Relaxed surfaces of Nd2Ni2In (Cmmm)

Miller indices refer to the conventional cell with roughly a = 4.1 Å, b = 14.4 Å, c = 3.8 Å. A slab's termination, or an adsorbate's site, needn't be the most stable one. Unless it was free, the lattice is the bulk crystal's, which may come from another functional.

A (111) slab (6 In, 12 Nd and 12 Ni atoms), relaxed in r2SCAN:
30
Lattice="5.5103 0 0 -1.4305 7.3915 0 0 0 30.1376" pbc="T T F"
Ni 1.448 4.146 8.028
Nd 4.201 4.863 8.025
In 1.46 6.885 8.336
Nd 0.138 1.445 8.711
Ni 2.851 2.333 8.818
Ni 4.333 3.49 10.414
Nd 1.571 4.396 10.674
In -1.187 6.366 10.969
Nd 2.996 0.951 11.391
Ni 0.236 1.826 11.533
Ni 1.632 2.948 13.185
Nd 4.398 3.914 13.338
In 1.637 5.866 13.733
Nd 0.313 0.396 14.079
Ni 3.07 1.346 14.265
Ni 4.505 2.456 15.872
Nd 1.752 3.407 16.058
In -1.002 5.328 16.405
Nd 1.747 7.28 16.8
Ni 0.433 0.855 16.952
Ni 1.829 1.976 18.605
Nd 4.579 2.852 18.746
In 1.821 4.827 19.169
Nd -0.936 6.798 19.463
Ni 3.242 0.312 19.723
Ni 4.724 1.469 21.319
Nd 1.927 2.357 21.427
In -0.825 4.309 21.801
Nd 1.944 6.331 22.113
Ni -0.814 7.048 22.109
